Relaxed structures from a DFT study of Mg on Ga's site at the threading screw (c-type) dislocation in GaN (P63mc)

They can include metastable forms and reference structures, such as a clean host or a free molecule. Learned potentials proposed many of the starting structures, and made any amorphous part.

The defect in the dipole's cell (Ga335MgN336, net moment 1 μB), relaxed in r2SCAN:
672
Lattice="17.5781 -19.2567 2.5678 20.6375 19.2567 -2.5087 0 0 10.3674" pbc="T T T"
N 15.379 13.299 -1.392
N 16.967 10.534 -1.339
N 23.313 10.562 -1.302
N 24.894 13.33 -1.291
N 20.139 10.552 -1.243
N 18.543 13.315 -1.189
N 21.72 13.324 -1.16
N 23.288 16.094 -0.99
Ga 13.751 8.696 -0.918
Ga 26.524 8.73 -0.883
N 20.111 16.086 -0.946
Ga 15.347 11.45 -0.801
Ga 15.346 5.948 -0.66
Ga 24.929 5.984 -0.673
Ga 16.943 8.701 -0.684
Ga 23.332 8.726 -0.665
Ga 24.926 11.477 -0.73
Ga 20.138 8.716 -0.598
Ga 18.536 11.46 -0.619
Ga 21.732 11.47 -0.596
Ga 16.932 14.212 -0.573
Ga 18.544 5.962 -0.51
Ga 21.737 5.977 -0.512
Ga 20.126 14.214 -0.459
Ga 23.32 14.223 -0.509
N 4.249 3.24 -0.25
Ga 16.956 3.212 -0.329
Ga 20.148 3.224 -0.279
Ga 23.331 3.242 -0.344
Ga 18.513 16.962 -0.239
Ga 21.7 16.967 -0.224
Ga 12.198 0.461 0.019
Ga 15.387 0.467 -0.01
Ga 18.573 0.47 0.002
Ga 21.749 0.483 0.01
Ga 24.9 0.517 -0.023
N 32.862 3.242 -0.005
N 7.495 3.229 0.058
N 9.262 0.389 0.234
Ga 2.632 2.288 0.233
Ga 23.387 -2.265 0.379
Ga 5.827 2.286 0.353
Ga 34.451 2.284 0.389
N 28.261 -3.165 0.483
Ga 13.826 -2.283 0.481
N 9.052 5.948 0.501
N 31.228 5.967 0.485
Ga 26.575 -2.244 0.619
Mg 31.257 2.17 0.658
N 29.52 3.244 0.686
N 10.62 8.702 0.694
N 29.656 8.736 0.741
Ga 24.982 -5.017 0.781
N 8.946 -3.144 0.776
N 10.739 3.213 0.806
Ga 32.874 4.999 0.843
N 7.428 -5.923 0.92
Ga 12.243 -5.022 0.908
Ga 10.633 -2.243 0.938
Ga 9.05 2.384 0.871
Ga 7.393 5.03 0.872
N 28.057 5.985 0.943
N 12.222 5.943 0.97
N 13.793 8.695 1.037
Ga 10.65 -7.768 1.143
Ga 26.568 -7.786 1.079
N 31.381 -3.168 1.147
Ga 8.985 7.776 1.148
N 26.482 8.739 1.072
Ga 28.154 -5.003 1.186
N 15.391 11.439 1.152
N 24.897 11.5 1.225
N 5.811 -3.162 1.316
N 26.489 3.168 1.348
Ga 29.706 5.019 1.333
N 15.373 5.919 1.297
N 24.904 5.955 1.281
N 16.965 8.686 1.27
N 23.314 8.721 1.289
N 18.553 11.463 1.334
Ga 29.74 -7.794 1.444
Ga 9.062 -4.983 1.363
N 13.802 3.136 1.436
Ga 10.582 5.022 1.389
N 18.554 5.932 1.445
N 21.733 5.946 1.443
N 20.14 8.706 1.356
N 21.725 11.48 1.357
N 16.976 14.223 1.38
N 23.307 14.254 1.446
Ga 7.478 -7.769 1.5
N 34.512 -3.163 1.52
Ga 12.164 7.784 1.535
N 20.136 14.237 1.494
Ga 29.756 -2.205 1.554
N 16.974 3.165 1.629
N 23.334 3.181 1.612
Ga 28.113 7.813 1.553
Ga 13.757 10.532 1.645
Ga 31.329 -5.039 1.684
N 7.161 -0.37 1.663
N 28.298 0.363 1.679
N 20.156 3.178 1.677
Ga 26.521 10.571 1.719
N 18.545 16.995 1.714
N 21.71 17.003 1.731
Ga 5.875 -5.03 1.785
N 4.16 -0.389 1.806
Ga 28.163 2.335 1.84
Ga 26.536 5.059 1.819
Ga 15.348 7.78 1.838
Ga 15.371 13.253 1.839
Ga 7.394 -2.252 1.889
N 1.016 -0.408 1.855
N 36.055 -0.407 1.924
N 32.844 -0.345 1.877
N 15.416 0.395 1.946
N 24.987 0.409 1.939
Ga 13.752 5.026 1.866
Ga 24.933 7.811 1.85
Ga 16.952 10.525 1.891
Ga 23.334 10.56 1.927
Ga 24.927 13.321 1.937
N 29.575 -0.269 2.037
N 12.252 0.29 1.974
N 18.592 0.418 1.958
N 21.781 0.424 1.967
Ga 18.546 7.789 1.996
Ga 21.74 7.804 2.001
Ga 20.141 10.546 1.987
Ga 18.543 13.286 2.04
Ga 12.23 2.219 2.052
Ga 16.951 5.04 2.095
Ga 23.341 5.059 2.083
Ga 21.733 13.303 2.069
Ga 4.246 -2.278 2.188
Ga 32.9 -2.275 2.154
N 2.617 2.352 2.189
Ga 20.148 5.05 2.161
Ga 23.319 16.059 2.237
N 15.413 -16.032 2.311
N 18.614 -16.023 2.253
N 17.018 -2.336 2.276
N 20.211 -2.326 2.258
N 23.415 -2.325 2.337
Ga 8.804 0.344 2.308
Ga 15.382 2.287 2.315
Ga 24.945 2.315 2.278
N 5.804 2.38 2.303
Ga 20.126 16.043 2.281
N 13.838 -2.36 2.432
Ga 18.566 2.3 2.394
Ga 21.754 2.309 2.393
N 34.429 2.353 2.359
N 17.002 -13.288 2.504
N 20.212 -13.284 2.511
N 18.615 -5.07 2.483
N 21.813 -5.063 2.531
N 18.609 -10.548 2.606
N 17.012 -7.81 2.63
N 20.214 -7.806 2.615
N 15.419 -5.079 2.583
N 26.65 -2.342 2.594
Ga 2.596 0.463 2.59
Ga 5.714 0.474 2.584
N 13.795 -13.277 2.659
N 23.425 -13.29 2.691
N 15.405 -10.547 2.685
N 21.816 -10.546 2.683
N 25.011 -5.051 2.736
Ga 17.007 -0.453 2.697
Ga 20.185 -0.445 2.699
Ga 23.374 -0.434 2.722
Ga 26.577 -0.431 2.743
Ga 34.472 0.456 2.688
Ga 37.647 0.455 2.669
Ga 17.018 -16.974 2.806
N 13.812 -7.813 2.796
N 23.414 -7.801 2.753
Ga 13.846 -0.459 2.751
Ga 31.363 0.595 2.761
N 8.964 2.271 2.827
N 31.172 2.461 2.764
N 7.422 5.06 2.825
N 32.844 5.092 2.81
N 25.016 -10.553 2.915
N 12.198 -10.534 2.913
N 12.232 -5.089 2.86
N 10.679 -2.42 2.897
N 26.602 -7.802 3.034
Ga 18.616 -3.201 2.976
Ga 21.802 -3.191 3.011
Ga 4.2 3.212 2.976
Ga 15.413 -14.226 3.125
Ga 18.605 -14.221 3.06
Ga 21.792 -14.221 3.147
N 10.609 -7.767 3.1
N 28.201 -5.069 3.143
Ga 15.444 -3.209 3.065
Ga 10.716 -0.534 3.106
N 9.031 7.765 3.106
Ga 17.014 -11.471 3.237
Ga 20.2 -11.466 3.239
Ga 17.027 -5.96 3.203
Ga 20.208 -5.952 3.18
Ga 24.999 -3.17 3.184
Ga 32.845 3.218 3.243
Ga 15.43 -8.718 3.342
Ga 18.613 -8.713 3.256
Ga 21.796 -8.708 3.321
Ga 23.39 -5.944 3.308
N 9.009 -4.989 3.324
Ga 7.376 3.178 3.271
N 29.623 5.044 3.298
Ga 13.827 -11.468 3.39
Ga 23.383 -11.469 3.401
N 29.786 -7.802 3.401
Ga 13.853 -5.973 3.384
Ga 12.302 -3.239 3.364
N 10.627 4.97 3.351
Ga 24.973 -8.715 3.536
N 7.432 -7.751 3.458
N 29.924 -2.489 3.486
N 12.205 7.751 3.493
N 28.065 7.803 3.51
Ga 12.238 -8.704 3.572
Ga 26.555 -5.957 3.603
N 31.415 -5.089 3.634
N 13.791 10.526 3.601
Ga 10.65 -11.471 3.685
Ga 10.654 -5.932 3.727
N 5.843 -4.978 3.744
Ga 28.188 -3.244 3.705
Ga 8.979 5.923 3.725
Ga 31.285 5.951 3.704
N 26.486 10.568 3.674
N 7.427 -2.17 3.848
N 27.968 2.248 3.798
N 13.797 4.985 3.824
N 26.464 5.041 3.775
N 15.378 7.762 3.793
N 24.897 7.802 3.805
N 16.966 10.534 3.844
N 15.377 13.3 3.791
Ga 9.064 -8.693 3.904
Ga 28.15 -8.718 3.867
Ga 29.669 3.206 3.891
N 18.555 7.779 3.949
Ga 10.572 8.695 3.921
N 20.139 10.551 3.941
N 23.313 10.563 3.882
N 24.894 13.331 3.893
Ga 29.75 -5.974 4.032
Ga 9.078 -3.164 3.981
N 12.242 2.177 3.997
Ga 10.564 3.136 3.998
N 16.969 5.011 4.05
N 23.308 5.039 4.036
N 21.727 7.794 3.954
Ga 29.702 8.723 3.967
N 18.545 13.311 3.994
N 21.72 13.324 4.024
Ga 7.477 -5.928 4.148
N 32.986 -2.27 4.1
N 4.252 -2.232 4.144
Ga 29.723 -0.711 4.128
N 20.142 5.027 4.114
N 24.875 2.281 4.229
Ga 12.154 5.929 4.197
Ga 28.111 5.976 4.165
N 20.112 16.083 4.237
N 23.289 16.094 4.194
N 15.384 2.247 4.269
N 18.561 2.265 4.348
N 21.729 2.275 4.346
Ga 13.75 8.695 4.265
Ga 26.522 8.732 4.3
Ga 31.394 -3.308 4.397
Ga 15.346 11.45 4.382
Ga 5.894 -3.174 4.541
N 2.641 0.502 4.543
N 5.846 0.535 4.517
Ga 15.345 5.948 4.524
Ga 24.926 5.986 4.509
Ga 16.942 8.701 4.499
Ga 23.331 8.727 4.518
Ga 24.925 11.478 4.453
N 34.49 0.484 4.644
N 37.668 0.492 4.623
Ga 26.513 3.252 4.564
Ga 20.137 8.716 4.586
Ga 18.537 11.458 4.565
Ga 21.731 11.47 4.587
Ga 16.934 14.205 4.611
Ga 34.525 -3.233 4.743
N 13.777 -0.507 4.707
N 16.979 -0.49 4.652
N 20.159 -0.482 4.653
N 23.313 -0.48 4.674
N 26.396 -0.479 4.701
N 31.293 0.375 4.702
Ga 13.743 3.198 4.659
Ga 18.543 5.963 4.674
Ga 21.735 5.978 4.672
Ga 20.126 14.212 4.724
Ga 23.32 14.223 4.675
N 17.001 -16.916 4.764
Ga 23.326 3.245 4.837
N 18.601 -3.226 4.931
Ga 7.504 -0.403 4.902
Ga 28.002 0.52 4.899
N 4.248 3.24 4.934
Ga 16.954 3.212 4.855
Ga 20.145 3.225 4.904
Ga 18.513 16.956 4.944
N 18.603 -14.174 5.015
N 15.394 -3.231 5.022
N 21.805 -3.223 4.967
Ga 4.254 -0.448 5.04
Ga 21.7 16.965 4.96
N 15.403 -14.178 5.082
N 21.8 -14.167 5.1
N 20.213 -5.964 5.135
N 25.013 -3.22 5.144
Ga 1.052 -0.46 5.084
Ga 32.903 -0.513 5.088
Ga 36.081 -0.472 5.149
N 10.463 -0.405 5.087
N 17.006 -11.441 5.192
N 20.208 -11.438 5.193
N 18.61 -8.702 5.209
N 17.007 -5.965 5.157
Ga 12.197 0.461 5.203
Ga 15.385 0.467 5.174
Ga 18.568 0.471 5.186
Ga 21.737 0.484 5.193
Ga 24.874 0.519 5.166
N 7.494 3.229 5.242
N 32.823 3.225 5.214
N 13.804 -11.436 5.345
N 15.405 -8.702 5.296
N 21.815 -8.704 5.276
N 13.796 -5.96 5.34
N 23.419 -5.964 5.265
N 12.167 -3.204 5.327
N 23.41 -11.45 5.355
N 9.262 0.389 5.417
Ga 2.631 2.289 5.417
Ga 15.406 -16.056 5.535
Ga 18.597 -16.05 5.481
N 12.198 -8.697 5.529
N 25.015 -8.72 5.493
Ga 17.007 -2.283 5.505
Ga 20.194 -2.278 5.486
Ga 5.826 2.286 5.537
N 10.605 -11.455 5.643
N 26.615 -5.964 5.562
Ga 23.379 -2.264 5.561
Ga 34.463 2.267 5.577
Ga 17.008 -13.302 5.732
Ga 20.192 -13.296 5.739
N 10.59 -5.931 5.687
Ga 18.611 -5.035 5.713
N 28.233 -3.185 5.664
Ga 13.825 -2.283 5.665
N 9.052 5.948 5.684
N 31.227 5.968 5.665
Ga 18.606 -10.545 5.836
N 28.197 -8.73 5.825
Ga 20.203 -7.788 5.845
Ga 15.426 -5.037 5.814
Ga 21.797 -5.03 5.76
Ga 26.554 -2.242 5.789
Ga 13.828 -13.297 5.88
Ga 23.375 -13.304 5.917
Ga 15.423 -10.545 5.915
Ga 21.792 -10.544 5.912
N 9.018 -8.694 5.861
Ga 17.018 -7.79 5.86
Ga 31.271 2.265 5.859
N 29.583 3.205 5.853
N 10.619 8.7 5.878
N 29.656 8.733 5.924
Ga 13.832 -7.79 6.026
Ga 23.389 -7.788 5.982
N 29.789 -5.958 5.989
Ga 24.976 -5.021 5.964
N 8.946 -3.143 5.96
N 10.739 3.212 5.989
Ga 32.874 5.028 6.044
Ga 24.977 -10.557 6.143
Ga 12.237 -10.543 6.139
N 7.428 -5.922 6.104
Ga 12.243 -5.021 6.092
Ga 10.633 -2.243 6.122
Ga 9.05 2.384 6.055
Ga 7.392 5.03 6.056
N 28.065 5.966 6.122
N 12.222 5.942 6.154
N 13.793 8.694 6.221
Ga 10.649 -7.768 6.327
Ga 26.564 -7.791 6.262
N 31.366 -3.165 6.332
Ga 8.984 7.775 6.332
N 26.486 8.733 6.256
N 15.391 11.437 6.336
Ga 28.142 -5.017 6.367
N 24.899 11.498 6.409
Ga 9.062 -4.983 6.547
N 5.811 -3.162 6.5
N 26.504 3.173 6.526
Ga 29.715 5.024 6.508
N 15.373 5.919 6.481
N 24.907 5.954 6.465
N 16.965 8.685 6.453
N 20.14 8.705 6.54
N 23.315 8.721 6.472
N 18.554 11.461 6.518
N 21.726 11.48 6.541
Ga 29.738 -7.796 6.628
N 13.801 3.136 6.62
Ga 10.582 5.022 6.573
N 18.554 5.932 6.629
N 21.733 5.947 6.626
N 16.977 14.217 6.564
N 23.307 14.253 6.63
Ga 7.477 -7.768 6.684
N 34.516 -3.176 6.699
Ga 29.7 -2.232 6.703
Ga 12.163 7.783 6.719
Ga 28.116 7.804 6.734
N 20.136 14.236 6.678
N 7.161 -0.37 6.847
N 16.974 3.165 6.812
N 23.336 3.184 6.795
Ga 13.756 10.531 6.829
Ga 31.323 -5.041 6.865
N 28.203 0.372 6.884
N 20.156 3.179 6.86
Ga 26.523 10.567 6.902
N 18.541 16.992 6.898
N 21.709 17.002 6.914
Ga 5.875 -5.029 6.969
N 1.019 -0.409 7.039
N 4.161 -0.39 6.99
Ga 28.153 2.316 7.018
Ga 13.752 5.026 7.05
Ga 26.536 5.058 7.002
Ga 15.348 7.78 7.021
Ga 24.934 7.811 7.034
Ga 15.37 13.25 7.022
Ga 7.395 -2.252 7.073
N 32.885 -0.39 7.053
N 36.063 -0.413 7.108
N 15.414 0.395 7.13
N 18.589 0.418 7.142
N 24.963 0.418 7.129
Ga 16.952 10.524 7.075
Ga 23.335 10.56 7.111
Ga 24.928 13.32 7.121
N 12.251 0.29 7.158
N 21.773 0.426 7.151
Ga 12.23 2.218 7.236
Ga 18.546 7.789 7.18
Ga 21.741 7.804 7.185
Ga 20.142 10.545 7.171
Ga 18.544 13.283 7.224
Ga 32.904 -2.303 7.337
N 29.448 -0.297 7.26
Ga 16.951 5.04 7.279
Ga 20.148 5.051 7.345
Ga 23.341 5.061 7.267
Ga 21.733 13.302 7.253
N 18.61 -16.022 7.436
Ga 4.246 -2.279 7.372
N 20.208 -2.325 7.442
N 2.62 2.352 7.373
Ga 23.319 16.058 7.421
N 15.4 -16.026 7.493
N 17.017 -2.336 7.46
N 23.409 -2.322 7.52
Ga 8.804 0.344 7.492
Ga 15.382 2.287 7.499
Ga 24.947 2.321 7.46
N 34.453 2.338 7.533
N 5.805 2.38 7.486
Ga 20.123 16.043 7.465
N 13.837 -2.36 7.616
Ga 18.566 2.3 7.578
Ga 21.755 2.31 7.576
N 17.001 -13.288 7.688
N 20.211 -13.284 7.694
N 18.614 -5.07 7.667
N 21.812 -5.063 7.715
N 13.792 -13.285 7.839
N 18.608 -10.548 7.79
N 17.011 -7.811 7.814
N 20.213 -7.807 7.799
N 15.419 -5.079 7.767
N 26.635 -2.336 7.771
Ga 2.597 0.462 7.774
Ga 5.714 0.474 7.768
N 23.424 -13.29 7.874
N 15.404 -10.549 7.869
N 21.815 -10.546 7.867
N 23.413 -7.801 7.937
N 25.008 -5.051 7.921
Ga 13.845 -0.459 7.935
Ga 17.006 -0.453 7.881
Ga 20.182 -0.445 7.883
Ga 23.364 -0.432 7.906
Ga 26.554 -0.422 7.903
Ga 34.481 0.444 7.88
Ga 31.373 0.522 7.856
Ga 37.651 0.454 7.853
N 31.248 2.4 7.855
Ga 17.014 -16.972 7.988
N 13.812 -7.814 7.98
N 12.232 -5.089 8.044
N 8.965 2.271 8.011
N 7.422 5.06 8.009
N 32.845 5.09 7.989
N 25.015 -10.554 8.099
N 12.198 -10.536 8.096
N 10.678 -2.421 8.082
Ga 18.605 -14.221 8.245
N 26.599 -7.805 8.218
Ga 15.443 -3.21 8.249
Ga 18.615 -3.201 8.159
Ga 21.8 -3.191 8.194
Ga 4.201 3.212 8.16
Ga 15.415 -14.226 8.313
Ga 21.791 -14.221 8.331
N 10.608 -7.769 8.284
N 28.192 -5.078 8.325
Ga 10.716 -0.535 8.29
N 9.032 7.766 8.29
Ga 17.014 -11.471 8.422
Ga 20.2 -11.466 8.423
Ga 18.612 -8.713 8.44
Ga 17.027 -5.961 8.387
Ga 20.207 -5.953 8.364
Ga 24.994 -3.168 8.366
Ga 32.891 3.211 8.439
Ga 15.429 -8.719 8.526
Ga 21.795 -8.708 8.505
Ga 23.388 -5.944 8.492
N 9.009 -4.99 8.508
Ga 12.301 -3.24 8.548
Ga 7.377 3.179 8.454
N 10.628 4.971 8.535
N 29.634 5.032 8.468
Ga 13.827 -11.468 8.574
Ga 23.382 -11.47 8.585
N 7.432 -7.752 8.641
N 29.784 -7.805 8.585
Ga 13.852 -5.974 8.568
N 29.902 -2.526 8.648
Ga 24.971 -8.717 8.72
N 12.205 7.751 8.677
N 28.069 7.797 8.691
Ga 12.238 -8.705 8.756
Ga 26.549 -5.963 8.788
N 31.412 -5.098 8.814
N 13.791 10.527 8.785
Ga 10.65 -11.467 8.87
Ga 10.654 -5.933 8.911
N 5.843 -4.979 8.927
Ga 28.162 -3.258 8.887
Ga 8.979 5.924 8.909
Ga 31.293 5.948 8.897
N 26.487 10.566 8.857
N 7.427 -2.17 9.032
N 27.978 2.24 8.976
N 13.798 4.985 9.008
N 26.473 5.035 8.959
N 15.379 7.762 8.977
N 24.899 7.8 8.988
Ga 9.063 -8.694 9.088
Ga 28.148 -8.72 9.051
Ga 29.639 3.233 9.134
N 18.555 7.778 9.133
N 21.728 7.793 9.138
Ga 10.573 8.696 9.105
Ga 29.746 -5.978 9.216
Ga 9.077 -3.164 9.165
N 12.243 2.177 9.181
Ga 10.565 3.136 9.182
N 16.97 5.011 9.234
N 23.312 5.036 9.22
Ga 29.704 8.722 9.152
Ga 7.477 -5.929 9.331
N 32.983 -2.296 9.281
N 4.251 -2.232 9.328
Ga 29.737 -0.764 9.261
N 20.144 5.026 9.298
N 24.886 2.28 9.412
Ga 12.155 5.929 9.381
Ga 28.114 5.976 9.359
N 15.386 2.247 9.453
N 18.563 2.265 9.532
N 21.735 2.274 9.529
Ga 31.388 -3.322 9.581
Ga 5.893 -3.175 9.724
N 2.638 0.501 9.727
N 5.845 0.535 9.701
N 16.982 -0.49 9.836
N 20.168 -0.482 9.837
N 31.242 0.282 9.77
N 34.462 0.473 9.833
N 37.66 0.489 9.808
Ga 13.744 3.198 9.842
Ga 26.512 3.257 9.762
N 17.008 -16.918 9.944
Ga 34.524 -3.239 9.929
N 13.779 -0.507 9.891
N 23.335 -0.479 9.86
N 26.459 -0.467 9.875
N 18.604 -3.225 10.115
Ga 7.503 -0.403 10.085
Ga 28.01 0.589 10.092
N 18.604 -14.174 10.199
N 15.395 -3.23 10.206
N 21.811 -3.221 10.151
Ga 4.253 -0.449 10.223
N 15.403 -14.18 10.268
N 21.801 -14.166 10.284
N 17.008 -5.965 10.341
N 20.215 -5.962 10.318
N 25.029 -3.21 10.329
Ga 1.048 -0.46 10.267
Ga 32.867 -0.531 10.262
Ga 36.067 -0.472 10.333
N 10.464 -0.405 10.271
N 17.006 -11.441 10.375
N 20.209 -11.437 10.376
N 18.611 -8.702 10.393
N 23.424 -5.961 10.449
N 13.805 -11.438 10.528
N 23.411 -11.449 10.539
N 15.406 -8.702 10.48
N 21.817 -8.703 10.459
N 13.797 -5.961 10.524
N 12.168 -3.204 10.511
Ga 15.418 -16.06 10.723
Ga 18.601 -16.05 10.664
N 12.198 -8.699 10.712
N 25.017 -8.717 10.677
N 26.623 -5.956 10.748
Ga 17.009 -2.283 10.689
Ga 20.198 -2.278 10.67
N 10.606 -11.46 10.827
Ga 17.009 -13.302 10.917
Ga 20.192 -13.296 10.923
N 10.59 -5.932 10.871
Ga 18.612 -5.034 10.897
Ga 21.799 -5.029 10.944
Ga 18.606 -10.544 11.02
N 9.019 -8.696 11.044
N 28.199 -8.729 11.009
Ga 17.019 -7.79 11.044
Ga 20.204 -7.787 11.029
Ga 15.426 -5.037 10.997
Ga 13.829 -13.298 11.073
Ga 23.376 -13.303 11.101
Ga 15.423 -10.545 11.099
Ga 21.792 -10.543 11.096
Ga 13.832 -7.79 11.21
Ga 23.391 -7.786 11.166
N 29.793 -5.955 11.173
Ga 24.978 -10.555 11.327
Ga 12.238 -10.544 11.324
